Relaxed surfaces of BaCo2P2 (I4/mmm)

Miller indices refer to the conventional cell with roughly a = 3.8 Å, c = 12.6 Å. A slab's termination, or an adsorbate's site, needn't be the most stable one. Unless it was free, the lattice is the bulk crystal's, which may come from another functional.

A (001) slab (4 Ba, 8 Co and 8 P atoms, net moment 4.3 μB), relaxed in r2SCAN:
20
Lattice="5.3839 0 0 0 5.3839 0 0 0 28.1254" pbc="T T F"
Ba 0 0 8.207
P 2.692 0 9.869
P 0 2.692 9.869
Co 1.349 1.349 10.983
Co 4.035 1.349 10.983
Co 1.349 4.035 10.983
Co 4.035 4.035 10.983
P 0 0 12.061
P 2.692 2.692 12.082
Ba 2.692 0 14.063
Ba 0 2.692 14.063
P 0 0 16.043
P 2.692 2.692 16.064
Co 1.343 1.343 17.143
Co 4.041 1.343 17.143
Co 1.343 4.041 17.143
Co 4.041 4.041 17.143
P 2.692 0 18.257
P 0 2.692 18.257
Ba 2.692 2.692 19.919

A (103) slab (4 Ba, 8 Co and 8 P atoms, net moment 4.2 μB), relaxed in r2SCAN:
20
Lattice="3.807 0 0 -1.9035 8.4017 0 0 0 25.5736" pbc="T T F"
Co 1.904 2.186 8.178
P 1.904 0.09 8.567
P 0 3.116 8.647
Ba 1.904 5.899 8.655
Co 0 0.946 9.31
Co 0 8.087 10.698
P 0 5.976 11.337
P 0 0.469 11.435
Ba 1.904 3.243 11.37
Co 1.904 6.786 12.087
Co 0 5.482 13.487
P 0 3.396 14.139
Ba 1.904 0.623 14.203
P 1.904 6.291 14.237
Co 1.904 4.18 14.875
Co 0 2.919 16.263
P 0 0.749 16.927
Ba 0 6.368 16.919
P 1.904 3.775 17.006
Co 1.904 1.679 17.396

A (112) slab (5 Ba, 10 Co and 10 P atoms, net moment 4 μB), relaxed in r2SCAN:
25
Lattice="5.3839 0 0 0 6.725 0 0 0 27.2589" pbc="T T F"
P 0 3.807 7.972
Ba 2.692 5.714 8.33
Co 1.263 2.344 8.907
Co 4.121 2.344 8.907
P 0 0.739 9.526
P 2.692 2.754 10.421
Ba 0 4.572 11.146
Co 1.351 1.163 11.215
Co 4.033 1.163 11.215
P 2.692 6.338 11.956
P 0 1.665 12.846
Co 1.357 0.13 13.629
Co 4.027 0.13 13.629
Ba 2.692 3.492 13.629
P 0 5.32 14.412
P 2.692 0.646 15.303
Co 1.351 5.821 16.044
Co 4.033 5.821 16.044
Ba 0 2.412 16.113
P 2.692 4.23 16.838
P 0 6.245 17.733
Co 1.263 4.64 18.352
Co 4.121 4.64 18.352
Ba 2.692 1.27 18.928
P 0 3.177 19.287

A (101) slab (3 Ba, 6 Co and 6 P atoms, net moment 0.3 μB), relaxed in r2SCAN:
15
Lattice="3.807 0 0 -1.9035 6.45 0 0 0 25.539" pbc="T T F"
P 1.904 1.335 7.889
Co 0 2.198 8.418
Ba 1.904 5.42 8.98
Co 1.904 1.861 10.064
P 0 2.907 10.429
P 1.903 0.221 11.522
Co 0 1.262 11.865
Ba 1.904 4.203 12.77
Co 1.904 0.694 13.674
P 0 1.735 14.017
P 0 5.498 15.11
Co 0 0.095 15.475
Ba 1.903 2.985 16.559
Co 0 6.208 17.121
P 0 0.621 17.65

A (102) slab (7 Ba, 14 Co and 14 P atoms, net moment 5 μB), relaxed in r2SCAN:
35
Lattice="3.807 0 0 0 14.4875 0 0 0 26.6659" pbc="T T F"
P 0 7.193 8.011
Ba 1.904 4.525 8.548
Co 1.904 0.727 8.735
Co 1.904 7.716 8.753
P 0 1.722 9.064
P 1.904 13.196 9.453
Ba 0 10.527 9.825
Co 0 14.161 10.043
Co 0 6.903 10.257
P 1.904 7.814 10.838
P 0 4.968 11.26
Co 1.904 13.13 11.617
Ba 1.904 2.275 11.726
Co 1.904 5.885 11.843
P 0 14.033 12.217
P 1.904 11.166 12.601
Co 0 12.085 13.213
Ba 0 8.485 13.333
Co 0 4.885 13.453
P 1.904 5.805 14.065
P 0 2.938 14.449
Co 1.904 11.085 14.823
Ba 1.904 0.208 14.94
Co 1.904 3.841 15.049
P 0 12.003 15.406
P 1.904 9.156 15.828
Co 0 10.067 16.409
Co 0 2.81 16.623
Ba 0 6.443 16.841
P 1.904 3.774 17.213
P 0 0.761 17.602
Co 1.904 1.756 17.931
Co 1.904 9.255 17.912
Ba 1.904 12.445 18.118
P 0 9.777 18.655

A (215) slab (8 Ba, 16 Co and 16 P atoms, net moment 5.1 μB), relaxed in r2SCAN:
40
Lattice="8.5127 0 0 -4.2564 7.4897 0 0 0 26.4647" pbc="T T F"
P 4.241 4.089 7.946
Ba 2.005 1.72 8.218
Co 2.628 5.47 8.254
P 3.423 7.383 8.793
Co 4.984 5.915 8.876
P 0.8 4.987 9.287
Ba 6.713 2.871 9.527
Co -0.789 6.407 9.644
Co 1.686 6.923 10.11
P 4.253 0.824 10.216
P -2.566 5.999 10.771
Co 4.236 7.434 10.832
Ba 3.375 3.908 11.125
Co 2.521 0.42 11.532
P 0.845 1.813 11.544
P 2.545 6.989 12.115
Co 5.102 0.864 12.21
Ba -0.01 4.837 12.505
Co 7.675 1.356 12.886
P 5.968 2.74 12.921
P 3.396 0.414 13.544
Co 1.689 1.798 13.579
Ba 5.118 5.806 13.959
Co 4.262 2.289 14.255
P 2.563 3.654 14.35
P 0.006 1.34 14.921
Co 6.843 2.734 14.933
Ba 1.733 6.735 15.34
Co 0.872 3.209 15.632
P -0.839 4.644 15.694
P 5.111 2.329 16.249
Co 3.422 3.72 16.354
Co 5.897 4.236 16.821
Ba 2.651 0.282 16.937
P 4.308 5.656 17.178
Co 0.123 4.728 17.589
P 1.685 3.26 17.671
Ba 7.359 1.434 18.247
Co 2.48 5.173 18.21
P 0.867 6.554 18.519

A (102) slab (14 Ba, 28 Co and 28 P atoms, net moment 8.5 μB), relaxed in r2SCAN:
70
Lattice="7.614 0 0 0 14.4875 0 0 0 27.1359" pbc="T T F"
Ba 1.937 6.215 8.086
Co 1.917 2.548 8.164
Co 5.726 2.591 8.184
P 0.045 3.563 8.467
P 3.792 3.562 8.473
P 1.915 0.582 8.968
P 5.727 0.611 8.965
Co 0.016 1.579 9.535
Co 3.817 1.575 9.531
Ba 3.834 12.576 9.545
Ba 0.014 12.559 9.576
Co 0.047 8.879 9.812
Co 3.865 8.871 9.788
P 1.96 9.85 9.92
P 5.765 9.856 10.073
P 0.068 6.903 10.617
P 3.845 6.906 10.611
Ba 5.733 4.353 10.909
Co 1.91 0.615 11.139
Co 5.72 0.632 11.136
Ba 1.919 4.199 11.175
Co 1.965 7.889 11.176
Co 5.769 7.858 11.16
P 0.008 1.537 11.713
P 3.813 1.538 11.705
P 1.908 13.155 12.178
P 5.715 13.171 12.175
Ba 3.821 10.521 12.716
Co 0.023 6.867 12.786
Co 3.832 6.877 12.782
Ba 0.018 10.48 12.789
Co 0.004 14.105 12.755
Co 3.81 14.109 12.751
P 5.735 7.809 13.35
P 1.921 7.808 13.359
P 3.79 4.92 13.777
P 7.59 4.919 13.786
Ba 5.693 2.248 14.347
Co 5.687 5.86 14.35
Ba 1.889 2.206 14.42
Co 1.879 5.851 14.354
Co 1.9 13.106 14.385
Co 5.707 13.111 14.38
P 7.61 14.045 14.961
P 3.803 14.06 14.958
P 1.897 11.189 15.43
P 5.702 11.19 15.423
Co 3.745 4.839 15.96
Co 7.555 4.87 15.976
Ba 3.792 8.529 15.961
Co 3.801 12.112 15.997
Co 7.604 12.096 16
Ba 7.592 8.374 16.227
P 1.865 5.822 16.525
P 5.643 5.825 16.519
P 7.56 2.871 17.063
P 3.751 2.877 17.216
Co 5.663 3.849 17.324
Co 1.846 3.857 17.348
Ba 1.876 0.151 17.591
Ba 5.696 0.169 17.56
Co 5.694 11.148 17.601
Co 1.893 11.152 17.605
P 3.795 12.145 18.167
P 7.598 12.117 18.171
P 1.919 9.165 18.663
P 5.666 9.165 18.669
Ba 3.774 6.512 19.05
Co 7.599 10.136 18.952
Co 3.793 10.179 18.972

A (113) slab (10 Ba, 20 Co and 20 P atoms, net moment 9.1 μB), relaxed in r2SCAN with the first 17 atoms held:
50
Lattice="5.3839 0 0 2.692 14.7355 0 0 0 27.0219" pbc="T T F"
Co 1.346 6.994 11.804
Co 4.038 6.994 11.804
P 2.692 5.342 12.331
P 5.384 0.541 12.403
Ba 5.384 10.309 12.367
Co 4.038 13.624 12.93
Co 6.73 13.624 12.93
Ba 2.692 2.204 13.493
P 5.384 7.171 13.529
P 2.692 11.972 13.456
Co 1.346 5.519 14.056
Co 4.038 5.519 14.056
P 5.384 3.867 14.582
Ba 2.692 8.834 14.619
P 5.384 13.801 14.655
Co 4.038 12.149 15.182
Co 6.73 12.149 15.182
P 5.385 3.629 7.996
Ba 2.694 5.383 8.533
Co 1.253 1.962 8.681
Co 4.132 1.962 8.681
P 5.384 0.24 9.005
P 5.384 10.068 9.035
Ba 2.692 11.829 9.645
Co 4.119 8.492 9.715
Co 6.65 8.49 9.714
P 5.383 6.822 10.079
P 2.692 2.035 10.276
Co 1.357 0.32 10.718
Co 4.027 0.32 10.718
Ba 5.384 3.723 11.223
P 5.384 13.388 11.199
P 2.692 8.684 11.276
Ba 5.384 0.685 15.739
P 5.384 10.474 15.708
P 2.692 5.744 15.802
Co 1.35 4.081 16.26
Co 4.034 4.08 16.261
P 2.691 2.387 16.78
Ba 5.384 7.378 16.934
P 2.692 12.294 16.918
Co 3.949 10.601 17.271
Co 6.819 10.601 17.271
P 5.384 4.221 18.001
P 2.693 8.982 17.976
Co 1.246 2.488 18.321
Co 4.138 2.488 18.321
Ba 5.384 13.823 18.332
P 5.386 0.912 19.052
Ba 2.692 5.216 19.204

A (105) slab (10 Ba, 20 Co and 20 P atoms, net moment 6.6 μB), relaxed in r2SCAN:
50
Lattice="7.614 0 0 -1.9035 11.3385 0 0 0 26.1459" pbc="T T F"
Ba 0.004 0.283 8.032
P 1.917 2.613 8.581
P 5.697 2.628 8.57
Co 1.899 4.735 8.704
Co 5.713 4.754 8.679
P 0 5.53 9.388
P 3.807 5.518 9.381
Co 3.816 3.249 9.491
Co -0.011 3.258 9.49
Ba 1.902 8.198 10.062
Ba 5.71 8.096 10.195
Co 1.91 1.64 10.501
Co 5.704 1.643 10.489
P -0.019 10.759 10.489
P 3.822 10.751 10.492
Co 3.819 0.042 11.436
P 0.001 2.231 11.403
P 3.807 2.23 11.41
Co 7.601 0.048 11.46
Ba 1.904 4.969 12.035
Ba 5.711 4.929 12.056
Co 0.005 9.828 12.505
Co 3.8 9.806 12.511
P 0.006 7.64 12.724
P 3.803 7.621 12.736
P 1.907 10.416 13.41
P 5.705 10.397 13.422
Co 1.911 8.232 13.635
Co 5.705 8.21 13.641
Ba 5.71 1.73 14.111
Ba 1.903 1.77 14.09
P -0.001 4.468 14.742
P 3.807 4.469 14.736
Co 0.013 6.651 14.686
Co 3.795 6.657 14.71
Co 5.704 5.059 15.645
Co 1.91 5.056 15.657
P 1.888 7.286 15.653
P 5.729 7.279 15.657
Ba 0.001 9.942 15.951
Ba 3.809 9.84 16.084
Co 0.011 3.441 16.656
Co 3.798 3.45 16.655
P 0 1.169 16.758
P 3.807 1.181 16.765
Co 5.715 1.964 17.442
Co 1.901 1.945 17.467
P 1.917 4.071 17.576
P 5.697 4.086 17.565
Ba -0.004 6.416 18.114

A (100) slab (6 Ba, 12 Co and 12 P atoms), relaxed in r2SCAN:
30
Lattice="3.807 0 0 0 12.3254 0 0 0 25.3175" pbc="T T F"
Ba 0 0 7.834
P 0 3.645 7.778
P 0 8.68 7.778
Co 1.904 2.875 8.226
Co 1.904 9.45 8.226
Ba 1.904 6.163 9.108
Co 0 2.888 9.929
Co 0 9.438 9.929
P 1.904 1.79 9.992
P 1.904 10.535 9.992
P 0 4.181 11.628
P 0 8.145 11.628
Co 1.904 3.047 11.763
Co 1.904 9.278 11.763
Ba 0 0 11.952
Ba 1.904 6.163 13.366
Co 0 3.115 13.554
Co 0 9.21 13.554
P 1.904 1.982 13.69
P 1.904 10.343 13.69
P 0 4.373 15.326
P 0 7.953 15.326
Co 1.904 3.275 15.388
Co 1.904 9.05 15.388
Ba 0 0 16.209
Co 0 3.287 17.092
Co 0 9.038 17.092
P 1.904 2.517 17.539
Ba 1.904 6.163 17.484
P 1.904 9.808 17.539

A (114) slab (12 Ba, 24 Co and 24 P atoms, net moment 8.2 μB), relaxed in r2SCAN:
60
Lattice="8.6146 0 0 -3.3648 10.2286 0 0 0 27.9637" pbc="T T F"
Ba 0.517 0.156 7.931
P 3.77 4.097 8.609
P 2.289 9.264 8.623
Co 2.569 2.404 9.125
Co 1.787 4.796 9.099
Co 1.053 7.498 9.116
Co 0.252 9.875 9.132
P 0.509 3.032 9.227
P -1.05 8.145 9.221
Ba 6.075 2.167 9.761
Ba 4.535 7.003 9.758
P 2.991 0.999 10.687
P 1.305 6.089 10.741
Co -0.744 6.837 10.948
Co 0.909 1.716 10.961
Co 0.067 4.273 10.97
Co -1.587 9.408 10.952
P 4.97 10.122 11.181
P 6.65 5.036 11.251
Ba 1.924 9.122 11.939
Ba 3.56 4.025 11.979
P 0.445 2.982 12.683
P -1.225 8.094 12.669
Co 7.869 1.163 12.924
Co 5.348 8.84 12.937
Co 7.03 3.738 12.971
Co 6.193 6.29 12.988
P 5.834 1.923 13.246
P 4.156 7.033 13.287
Ba 2.73 0.881 13.963
Ba 1.04 6.027 14.001
P 6.551 4.984 14.718
P 4.864 10.104 14.676
Co 6.192 0.618 14.976
Co 5.355 3.17 14.992
Co 4.516 5.744 15.04
Co 3.672 8.296 15.026
P 3.325 3.926 15.281
P 1.63 9.043 15.294
Ba 0.21 2.883 15.985
Ba -1.519 8.015 16.024
P 5.735 1.872 16.713
P 4.05 7.015 16.783
Co 4.514 0.071 17.015
Co 3.703 2.635 16.994
Co 2.861 5.192 17.003
Co 1.993 7.729 17.012
P 2.465 0.819 17.223
P 0.779 5.909 17.277
Ba 6.309 4.741 18.203
Ba 4.485 10.134 18.206
P 3.261 3.876 18.736
P 1.455 8.991 18.742
Co 1.201 4.504 18.838
Co 0.154 7.261 18.832
Co -0.647 9.638 18.848
Co 1.983 2.112 18.865
P -1.884 7.872 19.341
P 0 2.811 19.355
Ba 3.253 6.752 20.032

A (110) slab (8 Ba, 16 Co and 16 P atoms, net moment 5.6 μB), relaxed in r2SCAN:
40
Lattice="5.3839 0 0 0 12.3254 0 0 0 26.5678" pbc="T T F"
Ba 2.692 6.163 7.666
P 0 4.18 7.957
P 0 8.145 7.957
Co 1.259 3.227 9.395
Co 4.125 3.227 9.395
Co 1.259 9.098 9.395
Co 4.125 9.098 9.395
Ba 2.692 0 9.963
P 0 2.001 10.607
P 2.692 4.199 10.613
Ba 0 6.163 10.613
P 2.692 8.126 10.613
P 0 10.325 10.607
Co 1.345 3.082 11.983
Co 4.039 3.082 11.983
Co 1.345 9.244 11.983
Co 4.039 9.244 11.983
Ba 0 0 13.223
P 2.692 1.959 13.275
P 0 4.203 13.293
Ba 2.692 6.163 13.345
P 0 8.122 13.293
P 2.692 10.366 13.275
Co 1.347 3.081 14.585
Co 4.037 3.081 14.585
Co 1.347 9.244 14.585
Co 4.037 9.244 14.585
Ba 2.692 0 15.955
P 0 1.964 15.954
P 2.692 4.162 15.961
P 2.692 8.163 15.961
P 0 10.362 15.954
Ba 0 6.163 16.605
Co 1.433 2.935 17.173
Co 3.951 2.935 17.173
Co 1.433 9.39 17.173
Co 3.951 9.39 17.173
P 2.692 1.983 18.611
P 2.692 10.343 18.611
Ba 0 0 18.902

A (219) slab (10 Ba, 20 Co and 20 P atoms, net moment 8.6 μB), relaxed in r2SCAN:
50
Lattice="8.5127 0 0 -2.5538 9.8324 0 0 0 25.9375" pbc="T T F"
Ba 1.761 2.413 8.171
Co -0.733 7.203 8.213
P 0.026 9.203 8.169
P 0.906 5.742 8.284
Co 1.62 7.824 8.658
P 7.689 0.797 9.136
Co 4.339 8.626 9.189
Ba 6.836 3.918 9.28
P 5.922 7.148 9.327
Co -1.702 9.211 9.503
Co 3.415 0.096 10.032
P 4.249 2.158 10.158
Ba 3.367 5.33 10.382
P 2.573 8.574 10.434
Co 5.942 0.789 10.497
Co 0.013 1.382 11.07
P 0.851 3.393 11.299
P 1.717 0.054 11.4
Ba -0.021 6.641 11.394
Co 2.568 2.064 11.585
Co 5.106 2.717 12.119
P 6.804 1.377 12.427
P 5.958 4.71 12.423
Ba 5.108 7.963 12.429
Co -0.844 3.373 12.706
Co 1.695 4.041 13.231
P 3.406 2.704 13.514
P 2.56 6.037 13.511
Ba 1.702 9.283 13.508
Co 4.258 4.696 13.818
Co 6.796 5.35 14.352
Ba 0.872 0.772 14.543
P -0.865 7.36 14.537
P 0 4.021 14.638
Co 0.838 6.031 14.868
Co 3.422 6.625 15.441
P 4.238 8.672 15.504
Ba 5.997 2.083 15.556
P 5.115 5.255 15.78
Co 5.949 7.318 15.906
Co -0.001 8.035 16.435
P 3.442 0.265 16.61
Ba 2.528 3.495 16.658
Co 2.471 8.62 16.748
P 1.675 6.617 16.802
Co 5.19 9.422 17.28
Co 1.584 0.211 17.725
P -0.054 1.672 17.654
Ba -0.91 5.001 17.767
P -1.728 8.043 17.768

A (217) slab (9 Ba, 18 Co and 18 P atoms, net moment 7 μB), relaxed in r2SCAN with the first 17 atoms held:
45
Lattice="8.5127 0 0 0.8513 8.5725 0 0 0 26.5095" pbc="T T F"
Co 1.703 7.541 11.266
Ba 6.81 3.55 11.572
Co 4.256 8.133 11.878
P 5.959 6.755 12.026
P 4.256 1.53 12.342
Co 5.959 0.152 12.49
Ba 3.405 4.734 12.796
Co 8.513 0.744 13.102
P 2.554 7.938 13.25
P 0.851 2.713 13.566
Co 2.554 1.335 13.714
Ba 8.513 5.917 14.02
Co 5.108 1.927 14.326
P 6.81 0.549 14.474
P 5.959 3.897 14.79
Co 7.661 2.519 14.938
Ba 5.108 7.101 15.244
Ba 0.994 7.94 7.953
P 7.697 3.06 8.36
Co 6.067 4.504 8.468
P 6.826 6.51 8.686
Co 8.39 5.043 8.998
Ba 5.186 1.053 9.166
P 4.223 4.307 9.556
Co 2.663 5.773 9.66
P 3.441 7.786 9.878
Co 5.111 6.322 10.04
Ba 1.659 2.345 10.343
Co 7.651 6.921 10.681
P 0.876 5.545 10.814
P 7.661 0.327 11.107
Co 1.705 3.07 15.564
P 3.41 1.716 15.682
P 2.535 5.09 15.938
Co 4.251 3.686 16.118
Co 6.812 4.296 16.745
Ba 1.777 8.381 16.656
P 8.47 2.866 16.929
Co 0.767 4.846 17.163
P 7.686 6.331 17.185
Ba 5.694 1.035 17.846
Co 3.501 5.506 17.802
P 5.088 4.112 18.085
Co 5.872 6.062 18.329
P 4.242 7.464 18.414

A (116) slab (7 Ba, 14 Co and 14 P atoms, net moment 9.2 μB), relaxed in r2SCAN:
35
Lattice="5.3839 0 0 0 10.1587 0 0 0 25.7039" pbc="T T F"
P 0 4.963 7.938
Ba 0 1.8 7.963
P 0 8.551 8.081
Co 1.244 6.717 8.204
Co 4.14 6.717 8.204
P 2.692 2.721 9.424
Co 1.363 4.493 9.566
Co 4.021 4.493 9.566
Ba 2.692 9.583 9.63
P 2.692 6.241 9.729
P 0 0.68 11.161
Co 1.356 2.391 11.158
Co 4.028 2.391 11.158
P 0 4.11 11.236
Ba 0 7.464 11.263
P 2.692 8.684 12.849
Co 1.342 0.258 12.852
Co 4.042 0.258 12.852
P 2.692 1.99 12.855
Ba 2.692 5.337 12.852
Ba 0 3.21 14.441
P 0 6.564 14.468
Co 1.356 8.283 14.546
Co 4.028 8.283 14.546
P 0 9.995 14.543
P 2.692 4.433 15.975
Ba 2.692 1.091 16.074
Co 1.363 6.181 16.137
Co 4.021 6.181 16.137
P 2.692 7.953 16.28
Co 1.244 3.957 17.5
Co 4.14 3.957 17.5
P 0 2.123 17.623
Ba 0 8.874 17.741
P 0 5.711 17.766

A (114) slab (6 Ba, 12 Co and 12 P atoms, net moment 4.6 μB), relaxed in r2SCAN with the first 10 atoms held:
30
Lattice="5.3839 0 0 2.692 8.1832 0 0 0 27.2442" pbc="T T F"
Ba 2.692 4.641 11.955
P 2.692 1.373 12.674
Co 4.038 7.847 12.968
Co 6.73 7.847 12.968
P 5.384 6.138 13.262
Ba 5.384 2.87 13.982
P 2.692 7.785 14.701
Co 4.038 6.076 14.995
Co 6.73 6.076 14.995
P 2.692 4.367 15.29
Ba 5.384 0.786 7.881
P 2.692 4.968 8.568
Co 1.47 3.29 9.146
Co 3.914 3.29 9.146
P 2.692 1.506 9.228
Ba 5.384 6.428 9.834
P 5.384 3.142 10.666
Co 1.34 1.405 10.964
Co 4.044 1.405 10.964
P 2.692 7.873 11.208
Ba 2.692 1.068 16.051
P 5.384 6.057 16.727
Co 4.048 4.353 16.992
Co 6.72 4.353 16.992
P 5.384 2.601 17.221
Ba 2.692 7.397 18.549
P 2.692 4.235 18.698
Co 1.427 2.513 18.828
Co 3.957 2.513 18.828
P 2.692 0.794 19.292

A (310) slab (9 Ba, 18 Co and 18 P atoms, net moment 4.1 μB), relaxed in r2SCAN:
45
Lattice="8.6146 0 0 0.2026 8.6122 0 0 0 27.8388" pbc="T T F"
P 5.659 5.749 8.068
Co 7.601 5.129 8.776
Ba 2.623 6.344 8.862
P 8.309 3.118 9.099
Co 1.625 2.598 9.902
Co 6.105 6.757 9.915
Ba 5.171 3.264 9.965
P 2.446 0.63 10.165
P 8.168 6.372 10.407
Co 8.694 4.324 10.967
Co 4.444 8.519 11.091
Ba 7.834 0.823 11.28
P 2.165 3.857 11.514
P 4.913 6.492 11.617
Co 2.683 1.757 12.088
Co 6.997 5.995 12.227
P 4.726 1.196 12.714
P 7.5 3.936 12.736
Ba 1.848 6.93 12.734
Co 0.959 3.464 13.294
Co 5.367 7.74 13.385
P 1.416 1.393 13.843
Ba 4.409 4.306 13.919
P 7.401 7.219 13.996
Co 3.45 0.872 14.454
Co 7.859 5.148 14.545
Ba 6.97 1.682 15.105
P 1.317 4.676 15.103
P 4.091 7.416 15.125
Co 1.82 2.617 15.611
Co 6.134 6.856 15.751
P 3.904 2.12 16.222
P 6.653 4.755 16.325
Ba 0.984 7.789 16.559
Co 4.374 0.094 16.748
Co 0.123 4.288 16.871
P 0.649 2.24 17.432
P 6.371 7.982 17.674
Co 2.712 1.855 17.923
Ba 3.647 5.348 17.873
Co 7.192 6.014 17.937
P 0.508 5.494 18.74
Ba 6.195 2.268 18.977
Co 1.216 3.484 19.063
P 3.158 2.863 19.771

A (213) slab (14 Ba, 28 Co and 28 P atoms, net moment 7.3 μB), relaxed in r2SCAN:
70
Lattice="8.5127 0 0 -1.7025 13.3417 0 0 0 26.8099" pbc="T T F"
Ba -1.271 13.152 7.816
P 1.899 9.016 7.938
P 2.583 2.114 7.994
Co 0.942 3.378 8.598
Co 0.21 10.179 8.555
Ba 4.392 7.282 9.069
Ba 5.078 0.626 9.3
Co 3.314 3.707 9.302
P 6.774 9.631 9.271
Co 2.579 10.556 9.25
P 7.611 2.726 9.504
P 1.727 5.119 9.534
P 0.932 11.884 9.563
Co 5.17 10.834 10.027
Co 6.007 4.052 10.12
Co -0.021 4.451 10.715
Co -0.833 11.185 10.684
Ba 0.762 7.912 10.78
P 6.786 5.818 11.041
P 5.96 12.535 11.005
Ba 1.693 1.321 11.094
P 3.454 10.12 11.119
P 4.255 3.403 11.188
Co 2.548 4.798 11.527
Co 1.721 11.477 11.535
Co 4.242 11.843 12.245
Co 5.077 5.14 12.27
Ba 5.983 8.628 12.52
Ba 6.82 1.957 12.647
P 3.409 6.519 12.562
P 2.557 13.18 12.613
P 0.841 4.118 12.703
P -0.01 10.79 12.656
Co 7.633 5.433 13.018
Co 6.789 12.132 12.989
Co 1.731 5.8 13.792
Co 0.872 12.443 13.821
P 0.011 7.115 14.107
P 0.861 0.443 14.153
P 5.955 4.714 14.248
Ba 2.544 9.277 14.163
P 5.104 11.395 14.197
Ba 3.381 2.605 14.29
Co 4.287 6.094 14.54
Co 3.42 12.732 14.565
Co 6.816 6.436 15.283
Co 5.94 13.098 15.275
P 5.109 7.831 15.622
P 5.909 1.113 15.691
Ba -0.842 9.913 15.716
P 2.578 5.415 15.769
P 1.702 12.04 15.805
Ba 0.089 3.322 16.03
Co 1.685 0.048 16.125
Co 0.872 6.782 16.095
Co 3.357 7.181 16.69
Co 4.194 0.4 16.783
P 6.73 12.691 17.247
P 7.637 6.114 17.276
P 1.753 8.507 17.306
P 2.59 1.602 17.539
Co 6.05 7.526 17.508
Ba 4.286 10.607 17.51
Co 6.785 0.678 17.56
Ba 4.972 3.951 17.741
Co -0.091 7.856 18.212
Co 0.642 1.055 18.255
P 6.781 9.119 18.816
P 7.465 2.218 18.872
Ba 0.42 11.423 18.994
